Relaxed structures: P21/m ZrSe3(001) on I-42m Cu2WS4(001)

3 cells of ZrSe3(001) on 2 of Cu2WS4(001), with [100] along [100]; the film is strained by −0.4% and −4.3% in the plane and +2.6% along its normal. The learned potential PET-MAD placed the film on the substrate, for up to three pairs of terminations. DFT then relaxed up to 6 Å on each side of the interface, with the rest of the substrate held and the rest of the film rigid, and the same atoms of each slab alone.

The interface (16 Cu, 32 S, 54 Se, 8 W and 18 Zr atoms), relaxed in r2SCAN+rVV10:
128
Lattice="5.3975 0 0 0 10.7949 0 0 0 60.48" pbc="T T F"
S 1.407 1.408 6.795
S 3.988 3.987 6.795
S 1.407 6.806 6.795
S 3.988 9.384 6.795
Cu 2.697 0 8.094
Cu 0 2.694 8.098
W 2.698 2.698 8.082
Cu 2.697 5.398 8.094
Cu 0 8.092 8.098
W 2.698 8.096 8.082
S 3.982 1.41 9.381
S 1.409 3.984 9.381
S 3.982 6.807 9.381
S 1.409 9.381 9.381
S 1.288 1.288 11.913
S 4.109 4.109 11.913
S 1.288 6.686 11.913
S 4.109 9.507 11.913
W 0 0 13.202
Cu 2.699 0 13.202
Cu 0 2.699 13.202
W 0 5.397 13.202
Cu 2.699 5.397 13.202
Cu 0 8.096 13.202
S 4.109 1.288 14.49
S 1.288 4.109 14.49
S 4.109 6.686 14.49
S 1.288 9.507 14.49
S 1.411 1.411 16.965
S 3.987 3.987 16.965
S 1.411 6.808 16.965
S 3.987 9.384 16.965
Cu 2.699 0 18.254
Cu 0 2.699 18.254
W 2.699 2.699 18.254
Cu 2.699 5.397 18.254
Cu 0 8.096 18.254
W 2.699 8.096 18.254
S 3.987 1.411 19.543
S 1.411 3.987 19.543
S 3.987 6.808 19.543
S 1.411 9.384 19.543
S 1.243 1.246 22.038
S 4.112 4.144 22.014
S 1.285 6.729 22.093
S 4.056 9.477 22.111
Cu 5.373 2.702 23.282
W 0.001 5.399 23.343
Cu 2.699 5.396 23.333
W 5.341 0.006 23.367
Cu 5.371 8.1 23.418
Cu 2.642 10.791 23.372
S 4.053 1.344 24.603
S 1.292 4.074 24.589
S 4.103 6.642 24.671
S 1.221 9.547 24.706
Se 2.149 0.578 27.836
Se 4.346 4.168 27.788
Se 2.142 7.745 27.843
Se 4.504 0.561 27.995
Se 1.997 4.165 28.027
Se 4.497 7.784 27.979
Zr 3.267 2.368 29.587
Zr 3.27 5.965 29.584
Zr 3.256 9.566 29.59
Se 0.564 2.368 30.546
Se 0.565 5.967 30.544
Se 0.565 9.565 30.545
Se 3.259 0.57 31.621
Se 3.27 4.169 31.619
Se 3.26 7.764 31.619
Zr 0.564 0.57 32.57
Zr 0.564 4.168 32.57
Zr 0.564 7.766 32.57
Se 1.746 2.275 34.253
Se 4.802 2.457 34.286
Se 1.746 5.873 34.253
Se 4.802 6.055 34.286
Se 1.746 9.472 34.253
Se 4.802 9.654 34.286
Se 3.187 0.473 37.582
Se 0.847 0.665 37.617
Se 3.187 4.072 37.582
Se 0.847 4.263 37.617
Se 3.187 7.67 37.582
Se 0.847 7.862 37.617
Zr 2.029 2.369 39.302
Zr 2.029 5.967 39.302
Zr 2.029 9.566 39.302
Se 4.727 2.367 40.25
Se 4.727 5.966 40.25
Se 4.727 9.564 40.25
Se 2.033 0.569 41.328
Se 2.033 4.167 41.328
Se 2.033 7.765 41.328
Zr 4.732 0.57 42.278
Zr 4.732 4.168 42.278
Zr 4.732 7.766 42.278
Se 0.517 2.275 43.961
Se 3.573 2.457 43.994
Se 0.517 5.873 43.961
Se 3.573 6.055 43.994
Se 0.517 9.472 43.961
Se 3.573 9.654 43.994
Se 1.957 0.473 47.29
Se 5.015 0.665 47.325
Se 1.957 4.072 47.29
Se 5.015 4.263 47.325
Se 1.957 7.67 47.29
Se 5.015 7.862 47.325
Zr 0.8 2.369 49.01
Zr 0.8 5.967 49.01
Zr 0.8 9.566 49.01
Se 3.496 2.366 49.966
Se 3.496 5.964 49.966
Se 3.496 9.563 49.966
Se 0.799 0.57 51.024
Se 0.799 4.168 51.024
Se 0.799 7.766 51.024
Zr 3.497 0.568 51.993
Zr 3.497 4.166 51.993
Zr 3.497 7.765 51.993
Se 2.324 2.358 53.675
Se 4.671 2.376 53.673
Se 2.324 5.956 53.675
Se 4.671 5.974 53.673
Se 2.324 9.554 53.675
Se 4.671 9.572 53.673

The strained slab of P21/m ZrSe3(001) alone (54 Se and 18 Zr atoms), relaxed in r2SCAN+rVV10:
72
Lattice="5.3975 0 0 0 10.7949 0 0 0 40.32" pbc="T T F"
Se 2.077 0.567 7.28
Se 4.434 0.567 7.286
Se 2.076 4.165 7.282
Se 4.432 4.165 7.284
Se 2.072 7.764 7.286
Se 4.429 7.763 7.28
Zr 3.253 2.366 8.959
Zr 3.253 5.964 8.959
Zr 3.253 9.562 8.959
Se 0.554 2.366 9.916
Se 0.554 5.964 9.916
Se 0.554 9.562 9.916
Se 3.253 0.567 10.99
Se 3.254 4.165 10.99
Se 3.254 7.764 10.99
Zr 0.554 0.567 11.941
Zr 0.554 4.165 11.941
Zr 0.554 7.764 11.941
Se 1.736 2.272 13.624
Se 1.736 5.871 13.624
Se 1.736 9.469 13.624
Se 4.792 2.454 13.656
Se 4.792 6.053 13.656
Se 4.792 9.651 13.656
Se 3.176 0.471 16.952
Se 0.836 0.662 16.987
Se 3.176 4.069 16.952
Se 0.836 4.261 16.987
Se 3.176 7.667 16.952
Se 0.836 7.859 16.987
Zr 2.019 2.366 18.672
Zr 2.019 5.965 18.672
Zr 2.019 9.563 18.672
Se 4.717 2.365 19.62
Se 4.717 5.963 19.62
Se 4.717 9.561 19.62
Se 2.023 0.566 20.698
Se 2.023 4.164 20.698
Se 2.023 7.763 20.698
Zr 4.722 0.567 21.649
Zr 4.722 4.165 21.649
Zr 4.722 7.764 21.649
Se 0.507 2.272 23.332
Se 0.507 5.871 23.332
Se 0.507 9.469 23.332
Se 3.563 2.454 23.364
Se 3.563 6.053 23.364
Se 3.563 9.651 23.364
Se 1.947 0.471 26.66
Se 5.005 0.662 26.695
Se 1.947 4.069 26.66
Se 5.005 4.261 26.695
Se 1.947 7.667 26.66
Se 5.005 7.859 26.695
Zr 0.79 2.366 28.38
Zr 0.79 5.965 28.38
Zr 0.79 9.563 28.38
Se 3.486 2.363 29.337
Se 3.486 5.962 29.337
Se 3.486 9.56 29.337
Se 0.789 0.567 30.394
Se 0.789 4.165 30.394
Se 0.789 7.763 30.394
Zr 3.487 0.565 31.363
Zr 3.487 4.164 31.363
Zr 3.487 7.762 31.363
Se 2.314 2.355 33.046
Se 4.661 2.373 33.044
Se 2.314 5.953 33.046
Se 4.661 5.971 33.044
Se 2.314 9.552 33.046
Se 4.661 9.57 33.044
